Relaxed structures: amorphous Si58B30Ba6Ge6 oxide

A learned potential made each cell by melting and quenching, and DFT then relaxed it at 0 K.

A cell of the glass, with its volume free (B10Ba2Ge2O63Si21), relaxed in r2SCAN+rVV10:
98
Lattice="11.2055 0 0 0 11.2055 0 0 0 11.2055" pbc="T T T"
O 6.012 4.102 0.193
Si 4.657 4.951 0.21
O 11.026 8.042 0.216
O 2.333 9.4 0.204
O 4.966 6.483 0.647
B 10.343 7.412 1.205
O 3.613 4.461 1.342
O 8.98 7.483 1.281
O 6.637 8.581 1.271
O 1.846 2.919 1.416
O 6.808 2.062 1.551
O 2.819 0.729 1.838
B 2.365 4.181 1.778
Si 2.356 9.019 1.757
O 2.456 7.419 1.95
O 9.616 2.188 2.052
B 2.482 2.017 2.199
O 11.003 6.713 2.152
Si 7.739 7.834 2.216
O 8.08 4.532 2.522
O 3.65 9.792 2.468
O 11.107 0.439 2.6
Ge 8.028 2.772 2.554
O 1.649 5.004 2.584
O 1.046 9.448 2.571
B 3.654 11.161 2.605
Si 1.296 6.571 2.729
B 10.307 1.467 2.967
O 7.002 6.593 2.951
B 7.053 5.238 3.089
O 2.875 2.514 3.426
O 8.146 8.825 3.449
O 4.463 0.5 3.591
Si 0.394 10.473 3.619
O 6.071 4.567 3.753
O 7.874 2.222 4.235
O 1.188 7.185 4.211
O 10.198 1.671 4.33
Si 3.922 1.821 4.442
O 10.403 9.751 4.434
O 1.562 11.06 4.576
B 5.326 4.195 4.825
Si 9.066 8.92 4.813
Ba 5.502 9.352 4.767
B 9.034 2.05 4.944
O 5.027 2.842 4.925
O 3.523 7.339 5.41
O 9.4 7.448 5.404
Si 1.915 7.211 5.645
B 2.224 0.167 5.741
O 3.152 1.222 5.729
O 4.838 5.01 5.777
O 8.111 9.714 5.835
O 9.086 4.831 6.024
O 1.683 5.693 6.183
O 5.939 7.456 6.214
O 9.099 2.262 6.286
Si 4.676 6.544 6.335
Si 9.289 6.346 6.594
O 1.368 8.385 6.591
O 2.211 10.703 6.873
O 6.032 10.842 6.934
Si 9.632 3.608 6.97
O 0.06 3.755 7.093
Si 7.462 10.249 7.281
Si 0.721 5.222 7.381
O 10.683 6.269 7.437
O 8.072 6.595 7.603
O 3.971 6.361 7.801
Si 1.303 9.548 7.811
O 0.024 10.664 7.829
O 8.607 -0.001 7.899
O 7.386 9.034 8.354
O 9.073 3.675 8.487
Ba 4.215 0.827 8.566
O 1.661 5.221 8.699
Si 7.859 7.589 8.848
O 2.702 9.622 8.83
Si 9.974 11.114 8.752
O 0.536 8.51 8.939
Si 3.098 5.897 9.069
O 10.094 1.388 9.384
O 9.288 7.611 9.587
O 1.905 2.261 9.675
Si 9.515 2.83 9.799
O 6.759 7.042 9.902
O 3.937 4.847 9.963
O 2.805 7.185 10
Si 10.521 8.572 9.966
O 9.921 10.087 10.016
B 0.881 2.833 10.05
Si 3.094 8.76 10.128
O 5.89 1.681 10.209
O 10.968 3.451 10.382
O 4.703 8.982 10.416
O 8.288 2.896 10.816
Ge 5.797 7.815 11.125
Si 6.685 2.613 11.182

A cell of the glass, with its volume free (B12Ba2Ge2O66Si21), relaxed in r2SCAN+rVV10:
103
Lattice="11.5012 0 0 0 11.5012 0 0 0 11.5012" pbc="T T T"
O 0.953 3.427 0.096
Si 2.778 6.852 0.118
O 4.279 7.473 0.29
O 1.627 7.896 0.657
O 2.631 5.419 0.812
Si 5.855 0.061 0.867
O 0.315 0.971 0.932
O 4.547 0.996 0.856
O 5.464 3.553 0.923
O 10.795 8.998 1.16
Si 1.825 4.074 1.306
O 5.589 9.883 1.331
Si 9.47 9.929 1.327
O 11.032 6.383 1.535
Si 4.443 2.473 1.601
Ba 7.291 5.434 1.606
Si 0.289 7.81 1.604
O 2.942 2.971 1.711
O 6.829 0.629 2.044
B 11.17 0.562 2.042
O 10.003 11.316 1.957
O 8.229 9.347 2.183
O 6.271 7.544 2.302
Si 6.652 9.039 2.476
O 0.961 4.428 2.602
O 9.938 3.798 2.785
Ge 10.923 5.3 2.98
O 5.037 2.242 3.107
O 0.813 8.117 3.104
O 0.188 0.841 3.291
Si 6.524 1.652 3.303
O 7.567 2.902 3.307
O 9.274 6.198 3.485
O 6.241 9.861 3.794
Si 9.039 3.156 3.977
O 2.608 6.643 4.39
Si 1.094 7.226 4.415
O 9.553 1.735 4.509
O 0.067 5.989 4.52
O 7.01 5.814 4.591
O 6.643 0.823 4.678
Si 10.984 1 4.736
O 8.549 10.513 4.836
Si 8.609 5.811 4.905
Si 6.949 10.758 4.926
B 5.857 6.345 5.079
O 8.975 4.235 5.197
O 4.796 5.494 5.164
O 5.766 7.665 5.444
O 10.738 11.082 5.498
Si 3.321 5.926 5.648
O 0.338 1.946 5.743
O 1.011 8.253 5.657
B 9.512 10.563 5.802
O 2.481 4.679 6.224
O 8.886 6.73 6.218
O 6.321 10.332 6.35
Ge 5.9 8.722 6.825
O 3.399 7.001 6.862
B 11.432 2.385 6.983
B 0.91 8.427 6.981
O 9.175 10.097 7.034
B 3.295 8.229 7.403
O 10.348 1.828 7.614
O 0.583 3.396 7.592
O 11.185 8.347 7.57
Si 1.81 4.412 7.674
Si 8.288 6.93 7.717
O 2.033 8.735 7.744
O 4.385 8.989 7.673
O 7.097 8 7.825
O 7.639 5.556 8.211
O 1.148 5.81 8.225
B 9.122 10.464 8.338
O 5.026 4.812 8.414
O 7.061 3.118 8.57
O 2.858 3.859 8.741
B 10.771 7.654 8.671
O 9.466 7.316 8.779
Si 6.567 4.624 8.931
O 7.965 10.134 8.979
O 10.163 11.147 8.96
Si 9.929 1.284 9.091
B 4.147 4 9.147
B 1.287 6.591 9.329
O 8.351 1.355 9.374
B 7.361 2.264 9.605
O 0.191 7.374 9.669
O 2.457 6.677 10.024
O 1.632 1.132 10.184
O 4.558 3.338 10.249
Ba 1.635 10.243 10.192
O 10.669 2.018 10.303
Si 7.495 10.013 10.501
O 6.525 4.753 10.568
O 3.994 9.871 10.745
O 6.735 2.379 10.803
O 6.51 8.708 10.757
B 5.794 3.485 10.999
O 6.609 11.283 10.983
Si 0.612 1.906 11.091
O 8.881 10 11.328
Si 5.003 8.9 11.422

A cell of the glass, with its volume free (B10Ba2Ge3O63Si20), relaxed in r2SCAN+rVV10:
98
Lattice="11.2288 0 0 0 11.2288 0 0 0 11.2288" pbc="T T T"
O 4.821 2.057 0.006
Si 3.669 6.241 0.154
O 2.051 6.22 0.297
Si 9.888 5.054 0.437
B 0.425 9.178 0.367
O 10.802 10.212 0.524
O 10.138 3.495 0.748
O 8.324 5.394 0.65
O 0.587 8.169 1.289
O 10.767 5.904 1.457
Si 0.989 6.614 1.474
O 4.467 6.795 1.464
Ge 9.594 11.098 1.583
O 7.768 0.019 1.964
O 3.083 8.861 2.158
O 3.022 0.334 2.309
O 10.36 1.302 2.287
Si 10.333 2.895 2.268
O 4.139 2.919 2.65
Si 4.229 7.835 2.691
O 6.452 3.441 2.779
O 1.672 5.961 2.806
O 0.442 3.533 2.93
O 9.775 9.862 2.897
O 0.883 10.209 3.013
Si 2.474 10.167 2.953
O 5.45 0.628 3.058
Si 3.993 1.366 3.121
O 9.073 3.49 3.126
B 5.142 3.759 3.075
O 5.582 8.684 3.078
B 11.004 9.417 3.253
Si 7.014 0.263 3.373
Si 7.675 3.094 3.794
Si 1.063 4.768 3.781
O 4.867 4.87 3.786
O 11.171 8.201 3.87
O 3.909 7.005 4.038
O 7.672 1.51 4.161
B 5.906 9.342 4.247
O 6.996 10.158 4.284
O 3.06 9.943 4.422
B 4.662 5.974 4.542
O 3.379 1.47 4.619
O 11.115 5.575 4.585
O 2.202 4.164 4.76
Si 11.17 7.134 5.046
O 7.362 3.89 5.165
O 5.131 9.317 5.395
B 3.868 9.839 5.483
Ge 2.597 2.672 5.66
O 5.231 6.133 5.769
O 1.313 7.289 5.904
O 9.895 7.445 5.977
O 7.644 7.069 6.451
O 4.054 3.116 6.622
Si 7.39 3.59 6.748
O 3.377 10.3 6.656
O 1.471 2.155 6.801
B 8.958 6.888 6.768
Si 6.289 6.328 6.952
O 8.93 3.38 7.105
O 6.511 2.299 7.217
O 6.742 4.872 7.511
Si 1.502 7.483 7.483
Si 4.977 2.41 7.722
O 3.08 7.469 7.801
O 9.326 6.174 7.892
O 0.872 8.9 7.895
B 9.747 3.023 8.132
O 5.653 7.235 8.135
O 4.51 0.904 8.231
Si 3.661 10.741 8.153
O 0.78 6.247 8.285
O 10.8 3.92 8.366
Si 10.607 5.521 8.63
Si 4.31 7.885 8.747
O 9.474 1.953 8.886
O 4.476 9.519 8.893
O 2.239 10.971 8.892
O 4.855 3.384 9.015
O 10.761 10.802 9.006
Si 0.915 10.001 9.078
Ba 1.988 2.803 9.196
Ge 10.358 0.938 10.078
O 10.303 5.584 10.206
O 4.056 7.282 10.211
O 1.168 9.132 10.438
Si 5.097 3.477 10.637
O 0.556 1.634 10.656
O 6.538 6.311 10.717
Ba 6.434 0.183 10.906
O 6.652 3.971 10.921
B 6.722 7.581 10.864
O 6.848 8.796 10.944
O 4.108 4.714 11.073
O 9.019 0.574 11.171
B 7.194 5.165 11.192

A cell of the glass, with its volume free (B10Ba3Ge2O64Si21), relaxed in r2SCAN+rVV10:
100
Lattice="11.4007 0 0 0 11.4007 0 0 0 11.4007" pbc="T T T"
O 4.196 3.48 0.026
Si 10.558 0.277 0.425
O 4.837 9.696 0.533
Si 4.521 4.957 0.601
O 8.962 0.374 0.772
O 2.698 1.295 0.947
O 3.236 5.51 1.412
Si 8.067 8.526 1.502
O 9.4 7.557 1.597
O 5.757 4.684 1.676
O 9.744 5.165 1.834
O 11.372 11.187 1.755
B 8.211 11.315 1.838
Ba 2.774 10.3 1.88
O 8.249 10.002 2.171
B 9.391 6.399 2.33
O 6.895 7.767 2.342
O 7.466 0.875 2.478
O 0.039 1.968 2.648
O 8.57 3.226 2.586
B 0.311 0.649 2.779
B 9.576 4.137 2.768
O 1.531 4.153 2.936
Si 2.794 5.14 2.93
Si 5.613 4.405 3.3
O 4.262 0.074 3.445
Si 7.658 2.16 3.461
Si 0.454 3.209 3.632
O 4.035 4.383 3.649
O 8.896 6.382 3.613
O 2.469 6.548 3.636
O 6.28 2.974 3.669
O 10.457 3.993 3.804
O 0.873 0.13 3.92
Ge 7.279 6.993 3.888
B 4.933 10.468 3.892
O 4.316 9.135 4.003
O 6.276 5.61 4.156
O 6.267 10.47 4.261
B 1.596 7.11 4.531
O 0.347 6.581 4.675
O 8.308 1.675 4.853
O 0.984 2.545 5.013
O 7.292 8.126 5.187
O 2.016 8.257 5.15
O 8.675 10.439 5.172
Si 0.705 0.969 5.344
Si 7.2 9.736 5.313
Si 3.578 8.715 5.366
Si 9.009 0.514 5.77
O 10.575 0.803 5.784
Ge 10.829 6.284 6.144
O 4.392 7.544 6.146
O 9.266 5.673 6.256
O 3.539 10.02 6.304
O 1.666 0.454 6.486
O 2.685 5.732 6.733
O 6.64 10.066 6.811
O 0.41 5.119 7.13
O 10.962 7.755 7.131
O 8.439 0.517 7.293
Si 2.736 10.978 7.298
B 1.731 5.025 7.423
Si 3.828 6.689 7.401
O 3.784 0.597 7.986
Si 7.341 10.936 7.976
O 4.999 5.923 8.19
O 10.604 10.003 8.332
O 2.204 4.235 8.446
O 3.055 7.655 8.437
O 1.992 10.099 8.438
Ba 9.191 5.008 8.646
Si 10.772 8.408 8.574
O 6.341 0.556 8.755
O 10.914 0.868 8.87
O 7.876 9.868 9.061
Si 4.799 0.243 9.19
O 0.163 3.394 9.306
B 1.547 3.364 9.26
Si 2.185 8.711 9.275
B 10.785 10.974 9.259
O 6.868 7.293 9.37
O 9.438 7.811 9.351
Si 5.928 5.936 9.531
O 0.68 8.12 9.504
O 4.683 10.078 9.55
O 9.092 2.666 9.715
O 6.858 4.653 9.674
Si 10.593 2.177 9.803
Si 7.956 8.419 9.77
O 2.226 2.473 10.006
O 4.551 1.25 10.422
O 10.78 10.619 10.613
O 2.91 8.993 10.697
B 4.236 9.554 10.798
O 4.956 6.011 10.86
Ba 6.986 2.489 11.066
Si 3.312 2.094 11.161
O 10.993 1.738 11.325
O 7.808 8.701 11.34

A cell of the glass, with its volume free (B12Ba2Ge2O66Si21), relaxed in r2SCAN+rVV10:
103
Lattice="11.2048 0 0 0 11.2048 0 0 0 11.2048" pbc="T T T"
O 1.76 4.189 0.027
O 2.726 10.354 0.085
O 9.638 3.123 0.179
B 1.22 5.072 0.946
O 7.592 9.416 0.878
O 1.823 6.28 1.178
Si 6.744 8.074 1.185
B 2.855 10.929 1.305
O 5.493 3.756 1.443
O 5.2 8.461 1.439
O 0.034 4.796 1.536
O 2.385 0.977 1.638
Si 10.119 3.625 1.664
O 0.755 8.643 1.991
B 4.619 3.065 2.197
O 3.555 10.316 2.319
O 8.899 4.378 2.443
Si 1.654 7.339 2.393
O 10.762 2.433 2.502
O 3.272 3.394 2.498
O 7.388 7.417 2.503
O 4.797 1.749 2.637
Si 4.251 8.91 2.678
O 10.938 11.067 2.67
Si 3.139 1.76 2.836
O 3.128 7.787 2.866
Si 11.041 9.499 3.031
O 9.575 8.823 3.135
O 0.927 6.629 3.643
Si 8.421 7.855 3.687
Ge 10.429 1.184 3.753
O 8.67 1.361 3.782
Si 8.62 4.919 3.944
O 5.101 9.091 4.04
O 6.886 11.044 4.093
O 9.065 6.466 4.201
O 2.616 1.385 4.322
O 7.063 4.747 4.259
B 7.717 0.823 4.549
O 0.597 9.402 4.484
O 4.861 4.656 4.809
O 7.583 8.637 4.848
Si 6.354 9.697 4.848
O 11.142 2.342 5.028
B 10.816 3.673 4.994
O 9.48 3.998 4.972
B 6.057 5.266 5.018
Si 1.26 6.037 5.092
O 0.558 4.6 5.209
O 10.479 0.006 5.31
B 3.595 4.706 5.294
O 2.859 5.851 5.265
B 0.229 10.244 5.488
Si 3.163 1.961 5.749
O 3.029 3.561 5.773
O 7.56 1.283 5.889
O 4.7 1.487 5.904
O 6.265 6.28 5.911
O 0.736 7.049 6.235
O 5.951 10.207 6.363
Ge 6.057 0.756 6.687
O 0.841 10.1 6.711
O 2.246 1.428 6.994
B 11.056 7.075 7.25
Ba 9.939 1.693 7.337
Si 5.702 6.532 7.435
O 10.149 6.052 7.453
O 5.009 5.057 7.708
O 4.776 7.759 7.739
O 11.058 8.114 8.142
Si 0.512 9.593 8.193
O 5.997 0.99 8.376
O 7.034 6.61 8.411
Si 2.44 1.951 8.536
O 3.778 2.854 8.549
Si 4.09 4.424 8.845
O 10.55 10.614 8.788
O 1.162 2.943 8.915
O 9.235 4.048 8.927
O 2.633 5.143 8.901
Si 9.911 5.539 8.972
Ba 4.554 9.713 9.145
O 1.753 9.711 9.213
O 2.554 0.722 9.53
O 8.021 1.902 9.506
O 7.916 8.902 9.544
O 0.156 5.363 9.629
B 6.673 1.262 9.707
Si 1.423 4.395 9.673
Si 7.679 7.286 9.71
O 9.099 6.538 9.931
Si 8.536 3.278 10.213
B 1.844 10.837 10.224
B 10.588 10.874 10.185
O 4.79 4.538 10.287
O 6.811 11.142 10.293
O 5.817 2.077 10.533
Si 7.968 10.108 10.672
O 7.329 4.172 10.787
O 0.548 11.191 10.753
O 9.416 10.792 10.86
Si 5.837 3.595 11.074
O 6.777 7.136 11.063

A cell of the glass, with its volume free (B10Ba2Ge2O63Si21), relaxed in r2SCAN+rVV10:
98
Lattice="11.3018 0 0 0 11.3018 0 0 0 11.3018" pbc="T T T"
Si 9.433 2.58 0.058
O 3.811 4.214 0.11
O 10.475 1.359 0.333
O 1.874 2.161 0.265
Si 5.358 3.83 0.342
O 6.127 5.291 0.259
B 10.061 0.079 0.504
Si 7.478 8.564 0.669
O 5.763 0.411 0.874
O 1.349 5.042 0.875
O 10.432 6.533 0.886
O 6.309 7.489 0.994
Si 2.291 9.995 0.96
B 6.581 6.16 1.217
B 2.006 1.495 1.439
O 1.82 0.142 1.543
O 8.847 3.066 1.482
O 1.191 8.956 1.525
O 3.729 9.558 1.545
Si 0.15 5.626 1.779
O 10.118 10.879 1.778
O 5.542 3.279 1.862
O 8.273 8.975 2
O 7.359 5.791 2.261
Si 5.699 0.225 2.484
O 2.32 2.157 2.625
O 10.728 4.479 2.599
B 4.473 9.197 2.637
O 0.783 6.695 2.835
Si 9.397 9.819 2.756
Si 9.54 3.405 2.944
Si 0.725 8.29 2.93
O 5.573 9.951 2.921
O 4.324 0.926 2.98
O 7.034 0.733 3.238
B 3.596 2.064 3.158
B 5.232 3.702 3.157
B 7.28 4.856 3.265
O 10.575 8.879 3.34
O 4.131 8.15 3.453
O 10.077 2.166 3.743
O 4.119 3.179 3.748
O 8.359 4.222 3.747
O 6.025 4.586 3.793
O 8.826 10.637 4.025
O 1.705 8.776 4.143
B 7.833 0.266 4.263
Ba 0.439 0.565 4.464
Si 3.084 8.082 4.682
O 2.829 6.561 5.172
O 7.66 0.628 5.554
O 2.434 0.882 5.864
O 5.802 2.472 6.003
O 3.606 8.922 5.965
O 4.375 4.77 6.337
Si 6.645 1.242 6.646
Si 3.124 5.758 6.553
Si 4.964 3.423 7.027
O 1.819 4.973 7.064
O 5.601 0.086 7.163
Si 2.565 1.485 7.312
Si 3.589 8.542 7.541
O 1.219 2.391 7.631
O 3.764 2.546 7.631
O 3.634 6.902 7.646
O 7.883 7.843 7.576
O 7.462 1.738 7.945
Si 1.091 3.927 8.087
O 10.802 4.236 8.111
B 8.269 8.996 8.064
O 5.948 3.94 8.199
O 2.268 9.096 8.265
O 4.912 9.089 8.304
O 9.6 9.358 8.325
Si 5.861 10.432 8.444
O 2.716 0.38 8.529
O 7.391 10.001 8.484
Ba 6.401 6.466 8.832
O 8.25 4.396 9.064
Ge 7.184 2.923 9.228
Si 1.962 10.423 9.161
O 0.377 10.691 9.164
Si 9.833 4.617 9.338
O 1.759 4.205 9.54
O 10.018 6.194 9.596
Si 10.411 9.805 9.617
O 5.516 11.199 9.853
O 8.323 2.058 10.344
O 10.955 8.476 10.413
O 5.932 2.879 10.518
O 10.287 3.799 10.677
O 2.445 10.075 10.673
Si 10.009 7.234 10.806
O 9.597 10.618 10.77
O 8.459 7.773 10.937
B 6.016 10.917 11.092
Ge 2.134 3.866 11.186
O 6.755 9.774 11.242
